Relaxed structures from a DFT study of the etch step *AlCl2 + *Cl → AlCl3(g) (the Al is an adatom, and takes Cl from the terrace) on Al(111) with 3.6 Cl per nm² on its terrace

They can include metastable forms and reference structures, such as a clean host or a free molecule. Learned potentials proposed many of the starting structures, and made any amorphous part.

A slab (Al65Cl6), relaxed in r2SCAN+rVV10 with the first 32 atoms held:
71
Lattice="11.281 0 0 -5.6405 9.7696 0 0 0 22.5" pbc="T T F"
Al 0 1.628 6
Al 2.82 1.628 6
Al 5.641 1.628 6
Al 8.461 1.628 6
Al -1.41 4.071 6
Al 1.41 4.071 6
Al 4.23 4.071 6
Al 7.051 4.071 6
Al -2.82 6.513 6
Al 0 6.513 6
Al 2.82 6.513 6
Al 5.641 6.513 6
Al -4.23 8.956 6
Al -1.41 8.956 6
Al 1.41 8.956 6
Al 4.23 8.956 6
Al 1.41 0.814 8.303
Al 4.23 0.814 8.303
Al 7.051 0.814 8.303
Al 9.871 0.814 8.303
Al 0 3.257 8.303
Al 2.82 3.257 8.303
Al 5.64 3.257 8.303
Al 8.461 3.257 8.303
Al -1.41 5.699 8.303
Al 1.41 5.699 8.303
Al 4.23 5.699 8.303
Al 7.051 5.699 8.303
Al -2.82 8.141 8.303
Al 0 8.141 8.303
Al 2.82 8.141 8.303
Al 5.641 8.141 8.303
Al 2.833 0.039 10.527
Al 9.869 2.422 10.535
Al 1.426 2.448 10.603
Al 4.204 2.46 10.575
Al 7.048 2.487 10.567
Al -0.021 4.897 10.582
Al 2.797 4.887 10.616
Al 5.67 4.894 10.605
Al 8.43 4.896 10.602
Al -1.422 7.296 10.632
Al 1.389 7.341 10.578
Al 4.254 7.333 10.642
Al 7.045 7.324 10.557
Al 2.806 9.731 10.591
Al 5.62 9.749 10.563
Al 0.037 9.763 10.553
Al 0.008 1.577 12.841
Al 8.466 1.586 12.807
Al 5.662 1.658 12.78
Al -1.452 3.966 12.761
Al 4.262 4.127 12.846
Al 2.747 6.491 12.834
Al -4.135 9.013 12.751
Al -1.371 9.035 12.756
Al 1.3 4.079 12.914
Al -2.84 6.549 12.963
Al -0.035 6.541 12.97
Al 5.677 6.539 12.994
Al 4.234 8.936 12.967
Al 2.838 1.662 13.074
Al 7.076 4.073 13.207
Al 1.4 8.95 13.204
Cl -1.424 6.439 14.931
Cl 5.086 7.778 14.956
Al 2.82 3.966 15.054
Cl 6.951 4.021 15.384
Cl 1.439 9.029 15.379
Cl 2.913 1.763 15.537
Cl 2.812 5.111 16.802

A slab (Al65Cl6), relaxed in r2SCAN+rVV10 with the first 32 atoms held:
71
Lattice="11.281 0 0 -5.6405 9.7696 0 0 0 22.5" pbc="T T F"
Al 0 1.628 6
Al 2.82 1.628 6
Al 5.641 1.628 6
Al 8.461 1.628 6
Al -1.41 4.071 6
Al 1.41 4.071 6
Al 4.23 4.071 6
Al 7.051 4.071 6
Al -2.82 6.513 6
Al 0 6.513 6
Al 2.82 6.513 6
Al 5.641 6.513 6
Al -4.23 8.956 6
Al -1.41 8.956 6
Al 1.41 8.956 6
Al 4.23 8.956 6
Al 1.41 0.814 8.303
Al 4.23 0.814 8.303
Al 7.051 0.814 8.303
Al 9.871 0.814 8.303
Al 0 3.257 8.303
Al 2.82 3.257 8.303
Al 5.64 3.257 8.303
Al 8.461 3.257 8.303
Al -1.41 5.699 8.303
Al 1.41 5.699 8.303
Al 4.23 5.699 8.303
Al 7.051 5.699 8.303
Al -2.82 8.141 8.303
Al 0 8.141 8.303
Al 2.82 8.141 8.303
Al 5.641 8.141 8.303
Al -1.421 2.466 10.526
Al 5.621 4.885 10.549
Al -1.425 7.31 10.539
Al 1.435 7.327 10.532
Al 2.777 0 10.64
Al 5.646 0.026 10.563
Al 1.425 2.443 10.589
Al 4.235 2.4 10.586
Al 7.012 2.426 10.556
Al -2.793 4.906 10.644
Al 0.003 4.859 10.565
Al -4.226 7.323 10.564
Al 4.235 7.341 10.616
Al 5.636 9.743 10.617
Al 2.86 9.753 10.569
Al 2.809 4.872 10.651
Al 0.069 6.531 12.738
Al -0.094 1.707 12.764
Al 8.429 1.669 12.788
Al 4.241 3.982 12.843
Al 6.985 4.05 12.78
Al -1.363 8.892 12.777
Al 1.44 8.983 12.788
Al 5.675 6.519 12.867
Al 2.831 6.565 12.895
Al 2.82 1.592 12.952
Al -1.443 4.097 12.973
Al -2.823 6.519 12.992
Al -4.217 8.915 12.991
Al 1.374 4.062 13.061
Al 5.642 1.57 13.214
Al 4.245 8.993 13.177
Cl 2.039 0.427 14.93
Cl -2.091 5.357 14.98
Al 3.444 5.14 15.057
Cl 4.121 9.144 15.346
Cl 5.646 1.611 15.39
Cl 1.496 4.143 15.555
Cl 4.577 5.54 16.764

A slab (Al65Cl6), relaxed in r2SCAN+rVV10 with the first 32 atoms held:
71
Lattice="11.281 0 0 -5.6405 9.7696 0 0 0 22.5" pbc="T T F"
Al 0 1.628 6
Al 2.82 1.628 6
Al 5.641 1.628 6
Al 8.461 1.628 6
Al -1.41 4.071 6
Al 1.41 4.071 6
Al 4.23 4.071 6
Al 7.051 4.071 6
Al -2.82 6.513 6
Al 0 6.513 6
Al 2.82 6.513 6
Al 5.641 6.513 6
Al -4.23 8.956 6
Al -1.41 8.956 6
Al 1.41 8.956 6
Al 4.23 8.956 6
Al 1.41 0.814 8.303
Al 4.23 0.814 8.303
Al 7.051 0.814 8.303
Al 9.871 0.814 8.303
Al 0 3.257 8.303
Al 2.82 3.257 8.303
Al 5.64 3.257 8.303
Al 8.461 3.257 8.303
Al -1.41 5.699 8.303
Al 1.41 5.699 8.303
Al 4.23 5.699 8.303
Al 7.051 5.699 8.303
Al -2.82 8.141 8.303
Al 0 8.141 8.303
Al 2.82 8.141 8.303
Al 5.641 8.141 8.303
Al 7.035 2.475 10.539
Al -4.199 7.324 10.543
Al 2.848 0.012 10.551
Al 11.242 0.022 10.598
Al -1.393 2.429 10.559
Al 1.424 2.434 10.6
Al 4.207 2.437 10.585
Al 0.015 4.87 10.561
Al 2.829 4.872 10.634
Al 5.682 4.868 10.606
Al 8.437 4.88 10.594
Al -1.431 7.333 10.632
Al 1.433 7.342 10.568
Al 4.239 7.332 10.558
Al 0.025 9.731 10.595
Al 2.813 9.744 10.601
Al 8.376 1.686 12.73
Al -4.243 8.987 12.705
Al 5.606 1.628 12.801
Al -1.424 4.077 12.823
Al 0.063 6.498 12.786
Al 5.689 6.561 12.838
Al 1.358 4.075 12.937
Al 4.27 4.098 12.862
Al 2.865 6.526 12.883
Al -1.389 8.941 12.947
Al 4.233 8.95 12.946
Al 2.812 1.581 13.046
Al -0.009 1.661 12.958
Al -2.807 6.511 12.981
Al 7.051 4.102 13.237
Al 1.424 8.95 13.177
Cl 10.495 0.563 14.92
Cl -2.22 7.724 14.947
Al 2.862 3.894 15.089
Cl 1.331 9.068 15.348
Cl 7.068 4.039 15.412
Cl 2.88 1.706 15.556
Cl 2.935 5.075 16.812

A slab (Al65Cl6), relaxed in r2SCAN+rVV10 with the first 32 atoms held:
71
Lattice="11.281 0 0 -5.6405 9.7696 0 0 0 25" pbc="T T F"
Al 0 1.628 6
Al 2.82 1.628 6
Al 5.641 1.628 6
Al 8.461 1.628 6
Al -1.41 4.071 6
Al 1.41 4.071 6
Al 4.23 4.071 6
Al 7.051 4.071 6
Al -2.82 6.513 6
Al 0 6.513 6
Al 2.82 6.513 6
Al 5.641 6.513 6
Al -4.23 8.956 6
Al -1.41 8.956 6
Al 1.41 8.956 6
Al 4.23 8.956 6
Al 1.41 0.814 8.303
Al 4.23 0.814 8.303
Al 7.051 0.814 8.303
Al 9.871 0.814 8.303
Al 0 3.257 8.303
Al 2.82 3.257 8.303
Al 5.64 3.257 8.303
Al 8.461 3.257 8.303
Al -1.41 5.699 8.303
Al 1.41 5.699 8.303
Al 4.23 5.699 8.303
Al 7.051 5.699 8.303
Al -2.82 8.141 8.303
Al 0 8.141 8.303
Al 2.82 8.141 8.303
Al 5.641 8.141 8.303
Al 2.834 0.039 10.526
Al 9.869 2.421 10.535
Al 1.426 2.448 10.603
Al 4.204 2.46 10.575
Al 7.048 2.487 10.568
Al -0.022 4.897 10.582
Al 2.796 4.887 10.616
Al 5.67 4.894 10.604
Al 8.43 4.896 10.601
Al -1.423 7.296 10.632
Al 1.39 7.341 10.578
Al 4.254 7.333 10.643
Al 7.045 7.324 10.558
Al 2.806 9.731 10.59
Al 5.62 9.748 10.564
Al 0.037 9.763 10.553
Al 0.007 1.577 12.841
Al 8.466 1.585 12.807
Al 5.663 1.657 12.781
Al -1.453 3.964 12.761
Al 4.265 4.126 12.845
Al 2.747 6.489 12.835
Al -4.134 9.015 12.752
Al -1.371 9.036 12.756
Al 1.298 4.078 12.913
Al -2.84 6.549 12.964
Al -0.036 6.541 12.968
Al 5.678 6.538 12.992
Al 4.233 8.935 12.966
Al 2.839 1.664 13.077
Al 7.077 4.074 13.206
Al 1.4 8.948 13.206
Cl -1.426 6.441 14.931
Cl 5.087 7.781 14.955
Al 2.821 3.971 15.051
Cl 6.954 4.018 15.383
Cl 1.439 9.025 15.381
Cl 2.914 1.767 15.537
Cl 2.81 5.117 16.798

A slab (Al64Cl3), relaxed in r2SCAN+rVV10 with the first 32 atoms held:
67
Lattice="11.281 0 0 -5.6405 9.7696 0 0 0 25" pbc="T T F"
Al 0 1.628 6
Al 2.82 1.628 6
Al 5.641 1.628 6
Al 8.461 1.628 6
Al -1.41 4.071 6
Al 1.41 4.071 6
Al 4.23 4.071 6
Al 7.051 4.071 6
Al -2.82 6.513 6
Al 0 6.513 6
Al 2.82 6.513 6
Al 5.641 6.513 6
Al -4.23 8.956 6
Al -1.41 8.956 6
Al 1.41 8.956 6
Al 4.23 8.956 6
Al 1.41 0.814 8.303
Al 4.23 0.814 8.303
Al 7.051 0.814 8.303
Al 9.871 0.814 8.303
Al 0 3.257 8.303
Al 2.82 3.257 8.303
Al 5.64 3.257 8.303
Al 8.461 3.257 8.303
Al -1.41 5.699 8.303
Al 1.41 5.699 8.303
Al 4.23 5.699 8.303
Al 7.051 5.699 8.303
Al -2.82 8.141 8.303
Al 0 8.141 8.303
Al 2.82 8.141 8.303
Al 5.641 8.141 8.303
Al 2.832 0.012 10.54
Al 1.406 2.435 10.577
Al 4.228 2.443 10.572
Al 7.049 2.443 10.566
Al 9.864 2.428 10.582
Al -2.829 4.912 10.603
Al -0.009 4.872 10.557
Al 2.809 4.879 10.557
Al 5.633 4.893 10.564
Al -1.447 7.313 10.582
Al 4.255 7.34 10.638
Al 7.05 7.306 10.61
Al 1.401 7.353 10.572
Al 2.804 9.745 10.602
Al 0.031 9.757 10.592
Al 5.624 9.754 10.581
Al -0.021 6.497 12.816
Al 2.765 6.476 12.797
Al -4.138 9.016 12.776
Al -1.386 8.975 12.821
Al 0.008 1.618 12.881
Al 8.465 1.63 12.875
Al 2.838 1.663 12.879
Al 5.646 1.653 12.852
Al 1.396 4.047 12.88
Al -1.412 4.052 12.856
Al 4.214 4.082 12.876
Al 7.028 4.078 12.869
Al 5.623 6.485 12.975
Al 4.222 8.965 12.971
Al -2.827 6.524 13.191
Al 1.405 8.943 13.21
Cl 5.046 7.828 14.931
Cl -2.71 6.51 15.37
Cl 1.416 8.953 15.393

A slab (Al64Cl3), relaxed in r2SCAN+rVV10 with the first 32 atoms held:
67
Lattice="11.281 0 0 -5.6405 9.7696 0 0 0 25" pbc="T T F"
Al 0 1.628 6
Al 2.82 1.628 6
Al 5.641 1.628 6
Al 8.461 1.628 6
Al -1.41 4.071 6
Al 1.41 4.071 6
Al 4.23 4.071 6
Al 7.051 4.071 6
Al -2.82 6.513 6
Al 0 6.513 6
Al 2.82 6.513 6
Al 5.641 6.513 6
Al -4.23 8.956 6
Al -1.41 8.956 6
Al 1.41 8.956 6
Al 4.23 8.956 6
Al 1.41 0.814 8.303
Al 4.23 0.814 8.303
Al 7.051 0.814 8.303
Al 9.871 0.814 8.303
Al 0 3.257 8.303
Al 2.82 3.257 8.303
Al 5.64 3.257 8.303
Al 8.461 3.257 8.303
Al -1.41 5.699 8.303
Al 1.41 5.699 8.303
Al 4.23 5.699 8.303
Al 7.051 5.699 8.303
Al -2.82 8.141 8.303
Al 0 8.141 8.303
Al 2.82 8.141 8.303
Al 5.641 8.141 8.303
Al 2.798 4.887 10.55
Al 5.64 0.03 10.572
Al 8.468 0.006 10.557
Al 4.251 2.444 10.584
Al -1.4 2.458 10.555
Al 1.417 2.468 10.562
Al 0 4.859 10.646
Al 5.662 4.876 10.574
Al 8.461 4.874 10.576
Al -4.222 7.348 10.614
Al -1.404 7.332 10.554
Al 1.409 7.334 10.555
Al 4.234 7.313 10.562
Al -5.608 9.734 10.552
Al -2.839 9.759 10.612
Al 7.029 2.465 10.658
Al 0.03 1.539 12.751
Al 8.531 1.608 12.821
Al 4.138 4.124 12.8
Al 0 6.583 12.816
Al 4.231 8.906 12.833
Al 2.828 1.656 12.863
Al -2.791 6.494 12.874
Al 2.779 6.53 12.868
Al 5.631 6.478 12.858
Al -1.392 8.981 12.875
Al 1.426 8.992 12.87
Al 5.649 1.63 13.011
Al -1.419 4.066 12.991
Al 1.393 4.092 12.996
Al 7.075 4.074 13.011
Al -4.208 8.919 13.221
Cl 6.216 2.888 15.011
Cl 0.026 3.951 14.994
Cl -4.222 8.912 15.408

A slab (Al64Cl3), relaxed in r2SCAN+rVV10 with the first 32 atoms held:
67
Lattice="11.281 0 0 -5.6405 9.7696 0 0 0 25" pbc="T T F"
Al 0 1.628 6
Al 2.82 1.628 6
Al 5.641 1.628 6
Al 8.461 1.628 6
Al -1.41 4.071 6
Al 1.41 4.071 6
Al 4.23 4.071 6
Al 7.051 4.071 6
Al -2.82 6.513 6
Al 0 6.513 6
Al 2.82 6.513 6
Al 5.641 6.513 6
Al -4.23 8.956 6
Al -1.41 8.956 6
Al 1.41 8.956 6
Al 4.23 8.956 6
Al 1.41 0.814 8.303
Al 4.23 0.814 8.303
Al 7.051 0.814 8.303
Al 9.871 0.814 8.303
Al 0 3.257 8.303
Al 2.82 3.257 8.303
Al 5.64 3.257 8.303
Al 8.461 3.257 8.303
Al -1.41 5.699 8.303
Al 1.41 5.699 8.303
Al 4.23 5.699 8.303
Al 7.051 5.699 8.303
Al -2.82 8.141 8.303
Al 0 8.141 8.303
Al 2.82 8.141 8.303
Al 5.641 8.141 8.303
Al 7.022 2.444 10.548
Al -2.818 9.764 10.533
Al 5.646 0.013 10.581
Al 11.242 0.006 10.647
Al -1.402 2.427 10.572
Al 1.395 2.431 10.559
Al 4.253 2.458 10.649
Al -2.8 4.915 10.567
Al 0.014 4.879 10.574
Al 2.832 4.874 10.578
Al 5.618 4.872 10.561
Al -4.203 7.299 10.575
Al -1.42 7.305 10.6
Al 1.415 7.328 10.591
Al 4.224 7.333 10.586
Al 2.828 9.761 10.583
Al 2.755 1.585 12.814
Al 8.367 1.677 12.786
Al -1.376 4.054 12.85
Al 7.099 4.138 12.751
Al -4.184 8.909 12.789
Al 1.421 4.04 12.892
Al 0.032 6.503 12.863
Al 2.831 6.508 12.916
Al 5.636 6.51 12.855
Al -1.392 8.972 12.852
Al 1.415 8.971 12.907
Al -0.013 1.624 12.997
Al 5.604 1.622 13.001
Al 4.208 4.08 12.995
Al 4.215 8.939 13.003
Al -2.779 6.519 13.237
Cl 10.506 0.451 14.998
Cl 5.028 2.919 14.995
Cl -2.814 6.484 15.421

A slab (Al64Cl3), relaxed in r2SCAN+rVV10 with the first 32 atoms held:
67
Lattice="11.281 0 0 -5.6405 9.7696 0 0 0 25" pbc="T T F"
Al 0 1.628 6
Al 2.82 1.628 6
Al 5.641 1.628 6
Al 8.461 1.628 6
Al -1.41 4.071 6
Al 1.41 4.071 6
Al 4.23 4.071 6
Al 7.051 4.071 6
Al -2.82 6.513 6
Al 0 6.513 6
Al 2.82 6.513 6
Al 5.641 6.513 6
Al -4.23 8.956 6
Al -1.41 8.956 6
Al 1.41 8.956 6
Al 4.23 8.956 6
Al 1.41 0.814 8.303
Al 4.23 0.814 8.303
Al 7.051 0.814 8.303
Al 9.871 0.814 8.303
Al 0 3.257 8.303
Al 2.82 3.257 8.303
Al 5.64 3.257 8.303
Al 8.461 3.257 8.303
Al -1.41 5.699 8.303
Al 1.41 5.699 8.303
Al 4.23 5.699 8.303
Al 7.051 5.699 8.303
Al -2.82 8.141 8.303
Al 0 8.141 8.303
Al 2.82 8.141 8.303
Al 5.641 8.141 8.303
Al 1.403 7.319 10.548
Al 1.398 2.433 10.563
Al 7.053 2.437 10.567
Al 9.864 2.435 10.586
Al 4.236 2.473 10.581
Al -0.02 4.879 10.572
Al 2.836 4.864 10.575
Al 5.61 4.884 10.605
Al 8.451 4.884 10.585
Al 4.252 7.346 10.632
Al 7.03 7.317 10.562
Al -1.418 7.358 10.6
Al -2.783 9.767 10.562
Al -0.025 9.754 10.599
Al 2.828 9.767 10.575
Al 5.622 9.759 10.574
Al 5.663 1.639 12.831
Al 2.828 1.653 12.818
Al 2.771 6.482 12.794
Al -4.157 8.996 12.757
Al -0.006 1.616 12.879
Al 8.474 1.62 12.902
Al 1.383 4.046 12.85
Al -1.422 4.06 12.892
Al 7.054 4.075 12.873
Al -2.839 6.515 12.858
Al -0.018 6.502 12.853
Al 1.429 8.936 12.851
Al 5.637 6.52 12.967
Al 4.215 8.974 13
Al 4.215 4.078 13.216
Al -1.378 8.959 13.218
Cl 5.033 7.855 14.961
Cl 4.251 4.075 15.397
Cl -1.474 8.996 15.396

A slab (Al64Cl3), relaxed in r2SCAN+rVV10 with the first 32 atoms held:
67
Lattice="11.281 0 0 -5.6405 9.7696 0 0 0 25" pbc="T T F"
Al 0 1.628 6
Al 2.82 1.628 6
Al 5.641 1.628 6
Al 8.461 1.628 6
Al -1.41 4.071 6
Al 1.41 4.071 6
Al 4.23 4.071 6
Al 7.051 4.071 6
Al -2.82 6.513 6
Al 0 6.513 6
Al 2.82 6.513 6
Al 5.641 6.513 6
Al -4.23 8.956 6
Al -1.41 8.956 6
Al 1.41 8.956 6
Al 4.23 8.956 6
Al 1.41 0.814 8.303
Al 4.23 0.814 8.303
Al 7.051 0.814 8.303
Al 9.871 0.814 8.303
Al 0 3.257 8.303
Al 2.82 3.257 8.303
Al 5.64 3.257 8.303
Al 8.461 3.257 8.303
Al -1.41 5.699 8.303
Al 1.41 5.699 8.303
Al 4.23 5.699 8.303
Al 7.051 5.699 8.303
Al -2.82 8.141 8.303
Al 0 8.141 8.303
Al 2.82 8.141 8.303
Al 5.641 8.141 8.303
Al 9.857 2.455 10.547
Al 2.796 0.009 10.638
Al 5.649 0.024 10.576
Al 1.427 2.432 10.573
Al 4.246 2.414 10.608
Al 7.018 2.431 10.594
Al -2.818 4.885 10.561
Al 0.003 4.879 10.578
Al 2.82 4.869 10.575
Al 5.643 4.91 10.585
Al -1.401 7.325 10.556
Al 1.421 7.318 10.571
Al 4.264 7.308 10.604
Al 7.027 7.325 10.599
Al -5.62 9.767 10.563
Al 2.828 9.765 10.561
Al 8.446 1.634 12.841
Al -0.081 1.687 12.778
Al 7.052 4.087 12.827
Al -2.803 6.528 12.847
Al -1.352 8.926 12.801
Al 4.249 8.973 12.846
Al -1.425 4.096 12.879
Al 1.396 4.059 12.885
Al 4.21 4.067 12.85
Al 0.016 6.494 12.879
Al 2.818 6.5 12.863
Al 1.443 8.949 12.85
Al 2.813 1.628 12.975
Al -4.232 8.951 12.976
Al 5.645 1.612 13.213
Al 5.641 6.513 13.233
Cl 1.973 0.435 14.953
Cl 5.645 1.674 15.395
Cl 5.688 6.554 15.414

A slab (Al64Cl3), relaxed in r2SCAN+rVV10 with the first 32 atoms held:
67
Lattice="11.281 0 0 -5.6405 9.7696 0 0 0 25" pbc="T T F"
Al 0 1.628 6
Al 2.82 1.628 6
Al 5.641 1.628 6
Al 8.461 1.628 6
Al -1.41 4.071 6
Al 1.41 4.071 6
Al 4.23 4.071 6
Al 7.051 4.071 6
Al -2.82 6.513 6
Al 0 6.513 6
Al 2.82 6.513 6
Al 5.641 6.513 6
Al -4.23 8.956 6
Al -1.41 8.956 6
Al 1.41 8.956 6
Al 4.23 8.956 6
Al 1.41 0.814 8.303
Al 4.23 0.814 8.303
Al 7.051 0.814 8.303
Al 9.871 0.814 8.303
Al 0 3.257 8.303
Al 2.82 3.257 8.303
Al 5.64 3.257 8.303
Al 8.461 3.257 8.303
Al -1.41 5.699 8.303
Al 1.41 5.699 8.303
Al 4.23 5.699 8.303
Al 7.051 5.699 8.303
Al -2.82 8.141 8.303
Al 0 8.141 8.303
Al 2.82 8.141 8.303
Al 5.641 8.141 8.303
Al 2.808 4.888 10.54
Al 2.822 9.759 10.542
Al 0.013 0.02 10.581
Al 5.642 0.01 10.573
Al -1.377 2.425 10.574
Al 1.391 2.425 10.598
Al 4.255 2.439 10.58
Al 7.022 2.452 10.646
Al -0.003 4.889 10.558
Al 5.658 4.894 10.606
Al 8.453 4.872 10.563
Al -1.408 7.326 10.578
Al 1.406 7.331 10.572
Al 4.261 7.302 10.595
Al 7.031 7.304 10.604
Al -2.803 9.763 10.57
Al 8.513 1.585 12.79
Al -1.417 4.062 12.848
Al 1.372 4.087 12.842
Al 4.14 4.124 12.776
Al 2.78 6.534 12.85
Al 4.236 8.944 12.821
Al -4.201 8.955 12.836
Al 2.843 1.63 12.852
Al -2.809 6.492 12.871
Al -0.013 6.52 12.875
Al -1.393 8.955 12.899
Al 1.409 8.965 12.872
Al 5.643 1.59 13.003
Al 7.076 4.059 12.967
Al 0.028 1.623 13.224
Al 5.632 6.497 13.195
Cl 6.197 2.82 14.956
Cl -0.044 1.614 15.402
Cl 5.641 6.569 15.376

A slab (Al65Cl6), relaxed in r2SCAN+rVV10 with the first 32 atoms held:
71
Lattice="11.281 0 0 -5.6405 9.7696 0 0 0 25" pbc="T T F"
Al 0 1.628 6
Al 2.82 1.628 6
Al 5.641 1.628 6
Al 8.461 1.628 6
Al -1.41 4.071 6
Al 1.41 4.071 6
Al 4.23 4.071 6
Al 7.051 4.071 6
Al -2.82 6.513 6
Al 0 6.513 6
Al 2.82 6.513 6
Al 5.641 6.513 6
Al -4.23 8.956 6
Al -1.41 8.956 6
Al 1.41 8.956 6
Al 4.23 8.956 6
Al 1.41 0.814 8.303
Al 4.23 0.814 8.303
Al 7.051 0.814 8.303
Al 9.871 0.814 8.303
Al 0 3.257 8.303
Al 2.82 3.257 8.303
Al 5.64 3.257 8.303
Al 8.461 3.257 8.303
Al -1.41 5.699 8.303
Al 1.41 5.699 8.303
Al 4.23 5.699 8.303
Al 7.051 5.699 8.303
Al -2.82 8.141 8.303
Al 0 8.141 8.303
Al 2.82 8.141 8.303
Al 5.641 8.141 8.303
Al -1.393 7.331 10.537
Al -5.613 9.754 10.545
Al 0.027 9.753 10.544
Al 2.804 0.01 10.644
Al 8.448 0.015 10.636
Al 1.434 2.426 10.55
Al 4.207 2.449 10.551
Al 7.052 2.428 10.553
Al 9.842 2.465 10.555
Al -2.787 4.862 10.585
Al -0.018 4.854 10.578
Al 2.837 4.897 10.627
Al 5.636 4.898 10.617
Al 1.45 7.324 10.567
Al 4.247 7.291 10.579
Al 7.047 7.325 10.569
Al -0.084 1.649 12.736
Al 5.549 1.641 12.765
Al 1.388 4.038 12.823
Al 7.055 4.035 12.813
Al -2.769 6.53 12.808
Al 0.007 6.508 12.806
Al -1.339 8.938 12.799
Al 4.304 8.908 12.796
Al 4.204 4.051 12.949
Al 1.435 8.953 12.938
Al 2.794 1.625 12.993
Al 8.435 1.629 12.965
Al 2.81 6.531 13.049
Al -4.197 8.949 12.962
Al 5.711 6.509 13.067
Al -1.426 4.085 13.212
Cl 2.015 0.455 14.971
Cl 7.691 0.53 14.953
Cl -1.402 4.027 15.391
Al 4.223 4.949 15.39
Cl 2.542 6.41 15.552
Cl 5.947 6.367 15.553
Cl 4.209 3.563 16.964

A slab (Al65Cl6), relaxed in r2SCAN+rVV10 with the first 32 atoms held:
71
Lattice="11.281 0 0 -5.6405 9.7696 0 0 0 25" pbc="T T F"
Al 0 1.628 6
Al 2.82 1.628 6
Al 5.641 1.628 6
Al 8.461 1.628 6
Al -1.41 4.071 6
Al 1.41 4.071 6
Al 4.23 4.071 6
Al 7.051 4.071 6
Al -2.82 6.513 6
Al 0 6.513 6
Al 2.82 6.513 6
Al 5.641 6.513 6
Al -4.23 8.956 6
Al -1.41 8.956 6
Al 1.41 8.956 6
Al 4.23 8.956 6
Al 1.41 0.814 8.303
Al 4.23 0.814 8.303
Al 7.051 0.814 8.303
Al 9.871 0.814 8.303
Al 0 3.257 8.303
Al 2.82 3.257 8.303
Al 5.64 3.257 8.303
Al 8.461 3.257 8.303
Al -1.41 5.699 8.303
Al 1.41 5.699 8.303
Al 4.23 5.699 8.303
Al 7.051 5.699 8.303
Al -2.82 8.141 8.303
Al 0 8.141 8.303
Al 2.82 8.141 8.303
Al 5.641 8.141 8.303
Al -1.365 7.314 10.534
Al 7.041 7.313 10.549
Al -2.827 9.757 10.529
Al 2.842 9.751 10.549
Al 5.658 0.033 10.572
Al -1.402 2.428 10.574
Al 1.382 2.449 10.569
Al 4.25 2.422 10.558
Al 7.011 2.456 10.56
Al 0.026 4.89 10.606
Al 2.795 4.878 10.591
Al 5.657 4.911 10.622
Al 8.445 4.869 10.565
Al 1.414 7.302 10.624
Al 4.237 7.329 10.582
Al 11.253 0.01 10.654
Al -2.734 6.535 12.739
Al 2.8 1.569 12.795
Al 8.381 1.682 12.756
Al 4.196 4.033 12.762
Al -4.18 8.9 12.8
Al -1.383 8.979 12.777
Al 1.454 8.985 12.819
Al -1.412 4.066 12.858
Al 2.863 6.52 12.942
Al -0.012 1.616 12.977
Al 7.033 4.094 12.958
Al 5.655 6.535 12.995
Al 4.255 8.945 13.012
Al 1.398 4.012 13.068
Al 0.015 6.535 13.05
Al 5.604 1.635 13.193
Cl 10.482 0.489 14.984
Cl 6.448 5.37 14.958
Cl 5.608 1.637 15.373
Al 2.065 6.094 15.383
Cl -0.048 6.816 15.533
Cl 1.707 3.895 15.558
Cl 3.234 6.836 16.959
